Relaxed crystal structures

Ba2Cd2As3 (C2/m), relaxed in HSEsol:
{"group": "C2/m", "cell": {"a": 17.107, "b": 4.523, "c": 12.646, "beta": 126.63}, "sites": [["Ba", "4i", 0.1077, 0, 0.4522], ["Ba", "4i", 0.2315, 0, 0.8321], ["Cd", "4i", 0.0889, 0, 0.1511], ["Cd", "4i", 0.4587, 0, 0.1855], ["As", "4i", 0.1157, 0, 0.9608], ["As", "4i", 0.3484, 0, 0.7007], ["As", "4i", 0.4281, 0, 0.3831]]}

RaCd2As2 (I4/mmm), relaxed in HSEsol:
{"group": "I4/mmm", "cell": {"a": 4.348, "c": 13.976}, "sites": [["Ra", "2a", 0, 0, 0], ["Cd", "4d", 0, 0.5, 0.25], ["As", "4e", 0, 0, 0.3714]]}

Ba3As2 (I-42d), relaxed in PBEsol:
{"group": "I-42d", "cell": {"a": 9.867, "c": 29.598}, "sites": [["Ba", "16e", 0.07, 0.8126, 0.8913], ["Ba", "16e", 0.0844, 0.8374, 0.232], ["Ba", "16e", 0.0646, 0.8152, 0.5654], ["As", "8c", 0, 0, 0.3344], ["As", "8d", 0.8789, 0.25, 0.125], ["As", "16e", 0.8628, 0.2589, 0.4614]]}

BaZn2As2 (Pnma), relaxed in HSEsol:
{"group": "Pnma", "cell": {"a": 9.933, "b": 4.208, "c": 10.789}, "sites": [["Ba", "4c", 0.2471, 0.25, 0.3252], ["Zn", "4c", 0.0488, 0.25, 0.6162], ["Zn", "4c", 0.0973, 0.25, 0.0497], ["As", "4c", 0.478, 0.25, 0.6609], ["As", "4c", 0.3489, 0.25, 0.0387]]}

RaBaCd4As4 (P4/mmm), relaxed in HSEsol:
{"group": "P4/mmm", "cell": {"a": 4.325, "c": 13.914}, "sites": [["Ba", "1a", 0, 0, 0], ["Ra", "1d", 0.5, 0.5, 0.5], ["Cd", "4i", 0, 0.5, 0.2478], ["As", "2h", 0.5, 0.5, 0.1246], ["As", "2g", 0, 0, 0.3702]]}

RaCd2As2 (P-3m1), relaxed in HSEsol:
{"group": "P-3m1", "cell": {"a": 4.521, "c": 7.837}, "sites": [["Ra", "1a", 0, 0, 0], ["Cd", "2d", "1/3", "2/3", 0.6261], ["As", "2d", "1/3", "2/3", 0.2703]]}

RaCd2As2 (Pnma), relaxed in HSEsol:
{"group": "Pnma", "cell": {"a": 10.596, "b": 4.46, "c": 11.483}, "sites": [["Ra", "4c", 0.2501, 0.25, 0.3226], ["Cd", "4c", 0.0527, 0.25, 0.6132], ["Cd", "4c", 0.0943, 0.25, 0.0506], ["As", "4c", 0.4802, 0.25, 0.6651], ["As", "4c", 0.3439, 0.25, 0.0329]]}
